Relaxed point defects in Be3Se2S2H2 (Fdd2)

Each is one defect in a periodic cell, named by the atoms that it adds and removes. Nearby atoms may have rearranged, and its site needn't be the most stable one. Unless it was free, the lattice is the bulk crystal's, which may come from another functional.

Li in place of one Be atom (Be53H36LiS36Se36, charge -1), loosely relaxed in r2SCAN+rVV10:
162
Lattice="7.6224 0 -7.6223 -7.6224 0 -7.6223 0 22.1421 -7.6223" pbc="T T T"
Be 0.01 19.545 -20.335
S 1.351 18.366 -19.14
Se -1.267 20.836 -19.059
H 0.494 17.753 -18.292
S 0.102 14.831 -17.868
Se 0.001 9.771 -17.769
Be -2.539 19.546 -17.786
Be 2.544 19.528 -17.787
H -0.731 15.493 -17.035
S -1.185 18.366 -16.603
S 3.891 18.359 -16.594
Be 1.276 8.453 -16.494
Be -1.267 11.067 -16.496
Be 1.278 13.676 -16.505
Se -3.808 20.834 -16.515
Se 1.27 20.833 -16.522
H -0.506 4.311 -15.701
H 3.044 17.738 -15.743
H -2.04 17.762 -15.747
S -0.119 7.329 -15.345
S -2.438 14.832 -15.328
S 2.642 14.829 -15.328
Be 0.009 19.531 -15.251
Se -2.544 9.773 -15.229
Se 2.539 9.781 -15.231
Se 0.006 12.372 -15.231
Be -5.075 19.543 -15.248
Be 5.085 19.53 -15.248
Be 2.538 22.133 -15.245
H 0.608 6.497 -14.573
H -3.27 15.497 -14.496
H 1.81 15.492 -14.496
S -3.726 18.364 -14.06
S 1.363 18.358 -14.066
S 6.437 18.367 -14.055
Se -1.269 1.289 -13.979
Be -1.277 8.455 -13.959
Be 3.81 8.478 -13.961
Be -3.809 11.072 -13.956
Be 1.271 11.07 -13.955
Be -1.262 13.678 -13.964
Be 3.82 13.677 -13.963
Se -6.346 20.834 -13.978
Se -1.258 20.815 -13.978
Se 3.815 20.831 -13.976
S 0.979 4.02 -13.875
H -3.025 4.304 -13.187
H -4.579 17.752 -13.208
H 0.504 17.76 -13.209
H 5.589 17.754 -13.198
H 1.673 4.667 -12.922
S -2.642 7.304 -12.79
S 2.449 7.336 -12.788
S -4.979 14.832 -12.787
S 0.102 14.831 -12.788
S 5.184 14.83 -12.787
Be -2.541 0.009 -12.699
Be -0.022 2.642 -12.709
Se -5.082 9.773 -12.692
Se -0.005 9.774 -12.69
Se 5.084 9.785 -12.687
Se -2.534 12.373 -12.691
Se 2.546 12.373 -12.69
Be -2.534 19.531 -12.708
Be 2.547 19.531 -12.71
Be -0.004 22.125 -12.695
H -1.821 6.614 -11.969
H 3.283 6.669 -11.957
H -5.813 15.494 -11.953
H -0.73 15.497 -11.956
H 4.351 15.493 -11.954
Se 1.263 1.293 -11.455
S -1.375 3.72 -11.538
S 3.734 3.748 -11.519
S -1.183 18.359 -11.519
S 3.901 18.367 -11.518
Se -3.819 1.292 -11.428
Be -3.811 8.455 -11.424
Be 1.268 8.465 -11.423
Be 6.346 8.464 -11.425
Be -6.349 11.067 -11.414
Be -1.268 11.071 -11.415
Be 3.813 11.074 -11.413
Be -3.803 13.678 -11.423
Be 1.278 13.679 -11.423
Be 6.361 13.677 -11.422
Se -3.808 20.814 -11.427
Se 1.279 20.819 -11.439
H -5.543 4.314 -10.665
H -0.558 4.415 -10.72
H -2.036 17.746 -10.667
H 3.045 17.763 -10.663
H 4.607 4.288 -10.631
S -5.197 7.329 -10.266
S 4.98 7.314 -10.251
Be -0.005 0.015 -10.166
Be -2.546 2.644 -10.183
Be 2.532 2.588 -10.189
S -0.099 7.312 -10.247
Se -2.542 9.774 -10.153
Se -5.075 12.372 -10.151
Se 0.006 12.374 -10.151
S -2.44 14.831 -10.246
S 2.643 14.831 -10.247
Be 0.006 19.532 -10.168
Be -2.536 22.124 -10.163
Se 2.537 9.779 -10.148
Se 5.09 12.373 -10.148
H -4.423 6.497 -9.54
H 0.732 6.643 -9.417
H 5.825 6.676 -9.406
H -3.273 15.493 -9.413
H 1.812 15.497 -9.415
S -3.712 4.024 -9.184
S 1.179 3.747 -8.982
S 6.276 3.737 -8.971
S 1.358 18.365 -8.976
Se -6.355 1.281 -8.892
Se -1.292 1.293 -8.899
Se 3.802 1.282 -8.903
Be -1.275 8.465 -8.88
Be 3.808 8.463 -8.887
Be -3.807 11.07 -8.876
Be 1.273 11.074 -8.874
Be -1.262 13.679 -8.882
Be 3.82 13.68 -8.882
Se -1.27 20.817 -8.891
H -2.753 4.655 -8.474
H 2.04 4.339 -8.122
H 0.506 17.753 -8.123
S -2.64 7.335 -7.701
S 2.441 7.316 -7.707
S 0.102 14.832 -7.705
Be -2.551 0.003 -7.592
Be -0.026 2.587 -7.63
Be 5.078 2.579 -7.632
Li -5.05 2.917 -7.593
Se 0 9.779 -7.61
Se -2.534 12.373 -7.61
Se 2.548 12.375 -7.609
H -1.809 6.667 -6.868
H 3.274 6.65 -6.875
H -0.732 15.494 -6.872
Se 1.259 1.28 -6.359
S -1.354 3.748 -6.426
S 3.725 3.744 -6.437
Se -3.792 1.26 -6.33
Be 1.262 8.463 -6.341
Be -1.266 11.074 -6.334
Be 1.279 13.679 -6.34
H -0.469 4.291 -5.554
S -0.102 7.314 -5.168
Be -5.054 0.002 -5.089
Be -2.553 2.548 -5.093
Be 2.53 2.579 -5.085
Se 0.009 12.373 -5.067
H 0.744 6.678 -4.324
S 1.191 3.737 -3.886
Se -1.269 1.279 -3.806
Be 2.513 0.011 -2.519
Be 0.016 2.541 -2.523
Be 0.018 0.01 -0.025

Li in place of one Be atom (Be53H36LiS36Se36, charge +1), loosely relaxed in r2SCAN+rVV10:
162
Lattice="7.6224 0 -7.6223 -7.6224 0 -7.6223 0 22.1421 -7.6223" pbc="T T T"
Be -0.01 19.502 -20.366
Be 2.304 22.065 -20.274
S 1.396 18.392 -19.211
Se -1.249 20.821 -19.079
H 0.584 17.735 -18.351
S 0.102 14.833 -17.888
Be 2.569 19.543 -17.861
Se 0.012 9.79 -17.813
Be -2.516 19.503 -17.807
Be 0.069 22.077 -17.835
H -0.752 15.439 -17.034
S 3.916 18.386 -16.686
Be 1.286 8.503 -16.551
S -1.129 18.374 -16.647
Se 1.335 20.829 -16.551
Be -1.257 11.081 -16.53
Be 1.292 13.671 -16.537
Se -3.79 20.82 -16.524
H 3.028 17.731 -15.903
H -0.588 4.527 -15.844
H -1.936 17.674 -15.818
S -0.068 7.363 -15.377
Se -2.536 9.786 -15.267
Se 2.56 9.785 -15.27
Se 0.019 12.374 -15.263
S -2.441 14.833 -15.345
S 2.644 14.831 -15.349
Be -5.069 19.509 -15.274
Be 0.056 19.502 -15.289
Be 5.064 19.511 -15.281
Be -2.413 22.03 -15.318
Be 2.589 22.135 -15.26
H 0.779 6.749 -14.526
H -3.297 15.433 -14.489
H 1.793 15.442 -14.496
S -3.703 18.38 -14.108
S 1.4 18.36 -14.104
S 6.446 18.369 -14.116
Be -1.262 8.492 -14.005
Be 3.83 8.489 -14.003
Be -3.798 11.079 -13.987
Be 1.287 11.078 -13.99
Be -1.25 13.671 -13.994
Be 3.832 13.671 -13.996
Se -6.392 20.84 -14.038
Se -1.214 20.815 -13.983
Se 3.819 20.82 -13.985
Se -1.33 1.333 -13.925
S 0.465 4.296 -13.503
H -3.078 4.502 -13.282
H -4.51 17.689 -13.272
H 0.553 17.685 -13.297
H 5.62 17.706 -13.275
S -2.6 7.311 -12.816
S 2.479 7.35 -12.813
S -4.981 14.836 -12.804
S 0.1 14.834 -12.804
S 5.183 14.831 -12.807
Be -2.532 19.521 -12.756
Se -5.067 9.774 -12.719
Se 0.009 9.783 -12.726
Se 5.097 9.783 -12.727
Se -2.523 12.372 -12.72
Se 2.559 12.373 -12.723
Be 2.554 19.502 -12.721
Be 0.051 22.129 -12.713
Be 5.064 22.108 -12.691
H 1.337 4.778 -12.601
Be -0.366 2.751 -12.465
H -1.737 6.709 -11.967
H 3.329 6.737 -11.962
H 4.33 15.439 -11.953
H -5.837 15.436 -11.948
H -0.756 15.435 -11.948
S 3.746 3.775 -11.629
S -1.192 18.388 -11.564
Se 1.215 1.391 -11.485
Be -3.791 8.471 -11.463
Be 1.279 8.491 -11.458
Be -6.334 11.082 -11.453
Be -3.79 13.673 -11.454
Be 1.29 13.67 -11.454
Be 6.373 13.672 -11.455
S 3.931 18.368 -11.547
Se -3.805 20.937 -11.545
Se -3.841 1.222 -11.373
Be 6.356 8.488 -11.45
Be -1.257 11.076 -11.447
Be 3.825 11.078 -11.449
Se 1.268 20.796 -11.447
S -1.764 3.771 -11.139
H 4.532 4.491 -10.792
H -2.021 17.685 -10.76
H -5.589 4.519 -10.673
H 3.106 17.695 -10.713
H -0.837 4.377 -10.363
S -0.067 7.309 -10.273
S 5.005 7.32 -10.263
S -2.44 14.834 -10.264
S 2.64 14.832 -10.264
Be 2.59 2.626 -10.221
S -5.129 7.296 -10.248
Se -2.528 9.77 -10.181
Se 2.548 9.785 -10.181
Se -5.061 12.373 -10.183
Se 0.017 12.372 -10.18
Se 5.099 12.375 -10.183
Be -0.023 19.519 -10.179
Be 2.48 22.082 -10.136
Be -2.586 2.325 -9.973
H 0.789 6.714 -9.414
H 5.865 6.734 -9.4
H -4.249 6.784 -9.357
H -3.295 15.435 -9.407
H 1.785 15.436 -9.41
S 1.221 3.759 -9.046
S 6.249 3.751 -9.003
S 1.362 18.385 -9.014
Se -6.426 1.22 -8.897
Se -1.123 1.194 -8.867
Se 3.825 1.319 -8.925
Be -1.257 8.468 -8.918
Be 3.814 8.487 -8.915
Be -3.791 11.08 -8.911
Be 1.282 11.078 -8.904
Be -1.249 13.673 -8.914
Be 3.83 13.671 -8.914
Se -1.322 20.835 -8.926
S -3.864 3.057 -8.227
H 2.041 4.454 -8.225
H 0.557 17.698 -8.173
H -2.943 3.922 -7.688
S -2.609 7.291 -7.724
S 2.468 7.316 -7.722
S 0.101 14.835 -7.725
Be 7.535 0.002 -7.645
Be 0.137 2.592 -7.634
Be 5.067 2.631 -7.618
Se 0.008 9.772 -7.641
Se -2.52 12.373 -7.642
Se 2.557 12.373 -7.638
Li -5.98 2.719 -7.034
H -1.758 6.688 -6.865
H 3.326 6.718 -6.868
H -0.754 15.439 -6.871
Se -3.614 1.479 -6.555
S -1.163 3.814 -6.437
S 3.711 3.77 -6.432
Be 1.282 8.483 -6.372
Be -1.252 11.08 -6.367
Be 1.291 13.676 -6.374
Se 1.35 1.293 -6.332
H -0.307 4.497 -5.64
S -0.066 7.321 -5.171
Be -2.381 2.724 -5.085
Se 0.021 12.376 -5.103
Be 2.603 2.615 -5.031
H 0.787 6.718 -4.314
Se -1.247 1.306 -3.857
S 1.246 3.744 -3.832
Be -2.537 0.034 -2.572
Be 0.019 2.589 -2.509

Li in place of one Be atom (Be53H36LiS36Se36, atomic moments summing to 0.7 μB), loosely relaxed in r2SCAN+rVV10:
162
Lattice="7.6224 0 -7.6223 -7.6224 0 -7.6223 0 22.1421 -7.6223" pbc="T T T"
Be -0.002 19.522 -20.323
Be -2.54 22.139 -20.317
Be 2.524 22.124 -20.303
S 1.359 18.364 -19.142
Se -1.268 20.831 -19.053
H 0.514 17.722 -18.303
S 0.095 14.83 -17.867
Se -0.004 9.775 -17.779
Be -2.538 19.525 -17.793
Be 2.539 19.515 -17.779
Be -0.001 22.138 -17.781
Be 5.076 22.131 -17.767
H -0.75 15.462 -17.021
S -1.183 18.367 -16.607
S 3.897 18.362 -16.598
Be 1.267 8.47 -16.506
Be -1.27 11.071 -16.502
Be 1.279 13.671 -16.511
Se -3.809 20.823 -16.516
Se 1.271 20.83 -16.514
H -2.022 17.723 -15.765
H 3.057 17.712 -15.76
H -0.508 4.34 -15.682
S -0.111 7.33 -15.344
S -2.445 14.832 -15.326
S 2.635 14.83 -15.326
Be 0.009 19.517 -15.257
Be -2.527 22.126 -15.261
Be 0 -0.001 -15.239
Se -2.546 9.774 -15.237
Se 2.536 9.779 -15.239
Se 0.007 12.37 -15.238
Be -5.08 19.525 -15.246
Be 5.081 19.52 -15.241
Be 2.54 22.127 -15.239
H 0.675 6.587 -14.539
H -3.292 15.461 -14.48
H 1.79 15.462 -14.48
S -3.721 18.368 -14.065
S 1.36 18.365 -14.067
S 6.44 18.365 -14.061
Se -1.269 1.292 -13.965
Be -1.282 8.467 -13.965
Be 3.805 8.481 -13.97
Be -3.811 11.073 -13.962
Be 1.269 11.07 -13.96
Be -1.261 13.673 -13.97
Be 3.82 13.672 -13.97
Se -6.352 20.822 -13.968
Se -1.258 20.82 -13.971
Se 3.815 20.831 -13.971
S 0.989 3.976 -13.87
H -3.039 4.346 -13.2
H -4.565 17.734 -13.219
H 0.517 17.723 -13.226
H 5.6 17.723 -13.218
H 1.557 4.79 -12.961
S -2.637 7.306 -12.788
S 2.455 7.328 -12.779
S -4.986 14.832 -12.785
S 0.094 14.832 -12.786
S 5.177 14.83 -12.786
Be -0.031 2.641 -12.682
Se -5.085 9.774 -12.698
Se -0.007 9.773 -12.697
Se 5.079 9.781 -12.695
Se -2.534 12.37 -12.698
Se 2.546 12.37 -12.698
Be -2.539 19.521 -12.708
Be 2.545 19.523 -12.711
Be 0.009 22.132 -12.706
H -1.796 6.662 -11.947
H 3.308 6.708 -11.929
H -5.831 15.464 -11.939
H -0.752 15.461 -11.939
H 4.332 15.463 -11.94
S -1.374 3.74 -11.536
S 3.724 3.763 -11.518
S -1.182 18.366 -11.525
S 3.9 18.367 -11.526
Se -3.809 1.294 -11.425
Se 1.261 1.294 -11.434
Be -3.813 8.466 -11.433
Be 1.263 8.473 -11.427
Be 6.344 8.47 -11.431
Be -6.35 11.071 -11.421
Be -1.269 11.071 -11.421
Be 3.811 11.073 -11.42
Be -3.802 13.673 -11.43
Be 1.279 13.674 -11.43
Be 6.361 13.672 -11.429
Se -3.804 20.817 -11.418
Se 1.273 20.822 -11.436
H -5.526 4.343 -10.666
H -0.56 4.441 -10.719
H -2.03 17.733 -10.682
H 3.058 17.726 -10.684
H 4.599 4.326 -10.646
S -5.192 7.329 -10.262
Be -2.522 2.643 -10.192
Be 2.534 2.596 -10.172
S -0.093 7.309 -10.244
S 4.987 7.313 -10.247
Se -2.544 9.773 -10.159
Se 2.536 9.777 -10.155
Se -5.074 12.37 -10.157
Se 0.006 12.372 -10.157
Se 5.089 12.37 -10.156
S -2.446 14.832 -10.245
S 2.636 14.832 -10.245
Be 0.001 19.524 -10.166
H -4.386 6.59 -9.474
H 0.754 6.68 -9.398
H 5.84 6.699 -9.394
H -3.292 15.464 -9.399
H 1.79 15.462 -9.398
S -3.704 3.981 -9.17
S 6.279 3.75 -8.954
S 1.176 3.753 -8.986
S 1.359 18.369 -8.984
Se -6.351 1.25 -8.885
Se -1.276 1.296 -8.898
Se 3.803 1.287 -8.89
Be -1.275 8.472 -8.888
Be 3.805 8.469 -8.891
Be -3.809 11.07 -8.882
Be 1.271 11.074 -8.88
Be -1.262 13.674 -8.889
Be 3.821 13.674 -8.889
Se -1.271 20.822 -8.887
H -2.795 4.782 -8.595
H 2.026 4.373 -8.137
H 0.513 17.735 -8.14
S -2.628 7.327 -7.697
S 2.445 7.314 -7.707
S 0.095 14.832 -7.704
Be -0.011 2.597 -7.628
Be 5.076 2.586 -7.617
Li -5.023 2.971 -7.565
Se -0.002 9.777 -7.616
Se -2.534 12.37 -7.617
Se 2.548 12.372 -7.616
H 3.286 6.672 -6.866
H -0.75 15.464 -6.858
H -1.778 6.708 -6.844
Se 1.266 1.288 -6.355
S 3.722 3.75 -6.437
S -1.357 3.763 -6.435
Se -3.748 1.196 -6.283
Be 1.262 8.469 -6.348
Be -1.268 11.073 -6.341
Be 1.28 13.674 -6.348
H -0.487 4.327 -5.56
S -0.094 7.313 -5.165
Be -2.553 2.629 -5.09
Be 2.543 2.587 -5.084
Se 0.008 12.371 -5.075
H 0.759 6.7 -4.311
S 1.205 3.748 -3.879
Se -1.257 1.274 -3.793
Be 2.534 0 -2.536
Be 0.021 2.621 -2.514
